Relaxed structures: R-3c Al2O3(01-12) on R-3c IrF3(01-12)

1 cell of Al2O3(01-12) on 1 of IrF3(01-12), with [2-1-10] along [2-1-10]; the film is strained by +4.4% and +2.9% in the plane and −2.3% along its normal. The learned potential PET-MAD placed the film on the substrate, for up to three pairs of terminations. DFT then relaxed up to 6 Å on each side of the interface, with the rest of the substrate held and the rest of the film rigid, and the same atoms of each slab alone.

The interface (20 Al, 36 F, 12 Ir and 30 O atoms), relaxed in r2SCAN+rVV10:
98
Lattice="4.8882 0 0 0 5.3411 0 0 0 51.2" pbc="T T F"
F 3.962 2.572 6.633
F 0.706 0.537 7.623
F 1.525 3.2 7.646
Ir 4.795 2.254 8.323
Ir 2.336 4.909 8.32
F 3.151 1.306 8.952
F 4.015 3.982 8.955
F 0.826 1.972 10.136
F 1.572 4.66 10.136
F 4.098 0.012 11.295
F 3.241 2.683 11.299
Ir 0 1.739 11.943
Ir 2.449 4.412 11.938
F 1.655 0.795 12.585
F 0.789 3.466 12.585
F 4.023 1.518 13.745
F 3.309 4.189 13.745
F 1.655 2.24 14.907
F 0.789 4.911 14.907
Ir 0 1.301 15.543
Ir 2.444 3.972 15.543
F 3.234 0.362 16.179
F 4.099 3.032 16.179
F 0.865 1.084 17.34
F 1.579 3.755 17.34
F 3.234 1.807 18.5
F 4.099 4.477 18.5
Ir 0 0.867 19.137
Ir 2.444 3.538 19.137
F 0.789 2.599 19.773
F 1.655 5.269 19.773
F 4.023 0.651 20.934
F 3.309 3.321 20.934
F 1.655 1.373 22.095
F 0.789 4.044 22.095
Ir 4.88 0.425 22.749
Ir 2.443 3.108 22.722
F 4.09 2.162 23.382
F 3.228 4.829 23.377
F 1.604 2.964 24.523
F 0.788 0.139 24.579
F 3.383 0.796 25.672
F 4.262 3.507 25.822
Ir 2.565 2.545 26.218
Ir 0.131 5.243 26.524
F 0.883 1.689 26.796
F 1.841 4.277 27.12
F 3.404 1.911 27.833
O 0.022 5.27 28.676
O 0.828 2.601 29.113
Al 1.485 4.293 29.349
Al 4.17 1.752 29.354
O 2.575 0.486 29.891
O 3.074 3.249 29.967
Al 1.634 1.945 30.602
Al 3.95 4.716 30.671
O 4.754 1.226 31.021
O 0.759 4.098 31.056
O 2.287 2.128 32.307
O 3.208 4.821 32.349
Al 3.984 1.37 32.711
Al 1.511 4.068 32.702
O 0.568 0.207 33.397
O 0.034 2.869 33.362
Al 1.522 1.686 34.043
Al 3.964 4.357 34.042
O 3.219 0.924 34.408
O 2.267 3.593 34.408
O 0.774 1.779 35.728
O 4.711 4.451 35.728
Al 3.966 1.014 36.094
Al 1.519 3.685 36.093
O 3.015 2.502 36.765
O 2.471 5.173 36.764
Al 1.52 1.319 37.434
Al 3.966 3.989 37.435
O 4.711 0.555 37.8
O 0.775 3.227 37.8
O 2.267 1.413 39.12
O 3.218 4.082 39.121
Al 3.963 0.647 39.485
Al 1.522 3.317 39.486
O 0.026 2.134 40.156
O 0.571 4.805 40.157
Al 1.514 0.949 40.821
Al 3.971 3.62 40.821
O 3.204 0.196 41.225
O 2.281 2.867 41.226
O 0.75 1.01 42.457
O 4.734 3.68 42.457
Al 3.934 0.305 42.938
Al 1.549 2.977 42.938
O 2.99 1.778 43.693
O 2.494 4.449 43.692
Al 1.363 0.656 44.142
Al 4.121 3.326 44.142
O 0.706 2.374 44.542
O 4.777 5.044 44.542

The strained slab of R-3c Al2O3(01-12) alone (20 Al and 30 O atoms), relaxed in r2SCAN+rVV10:
50
Lattice="4.8882 0 0 0 5.3411 0 0 0 28.8" pbc="T T F"
O 0.702 2.611 6.631
O 4.777 5.281 6.631
Al 4.119 1.658 7.029
Al 1.361 4.329 7.029
O 2.492 0.535 7.482
O 2.988 3.205 7.483
Al 1.547 2.011 8.231
Al 3.932 4.682 8.231
O 4.73 1.309 8.716
O 0.749 3.979 8.715
O 2.276 2.119 9.938
O 3.203 4.79 9.938
Al 3.967 1.369 10.352
Al 1.511 4.039 10.352
O 0.564 0.18 11.027
O 0.026 2.851 11.027
Al 1.518 1.664 11.671
Al 3.961 4.335 11.671
O 3.215 0.902 12.036
O 2.264 3.571 12.036
O 0.771 1.758 13.357
O 4.708 4.429 13.356
Al 3.963 0.992 13.722
Al 1.515 3.663 13.721
O 3.012 2.48 14.393
O 2.467 5.151 14.392
Al 1.517 1.297 15.063
Al 3.962 3.967 15.063
O 4.708 0.533 15.428
O 0.771 3.205 15.428
O 2.264 1.391 16.748
O 3.215 4.06 16.749
Al 3.959 0.625 17.113
Al 1.518 3.295 17.114
O 0.023 2.113 17.784
O 0.568 4.783 17.785
Al 1.511 0.928 18.449
Al 3.967 3.598 18.449
O 3.201 0.174 18.854
O 2.277 2.845 18.854
O 0.746 0.989 20.085
O 4.73 3.659 20.085
Al 3.931 0.283 20.566
Al 1.546 2.955 20.566
O 2.986 1.756 21.321
O 2.49 4.428 21.321
Al 1.36 0.634 21.771
Al 4.118 3.304 21.77
O 0.702 2.352 22.17
O 4.774 5.022 22.171
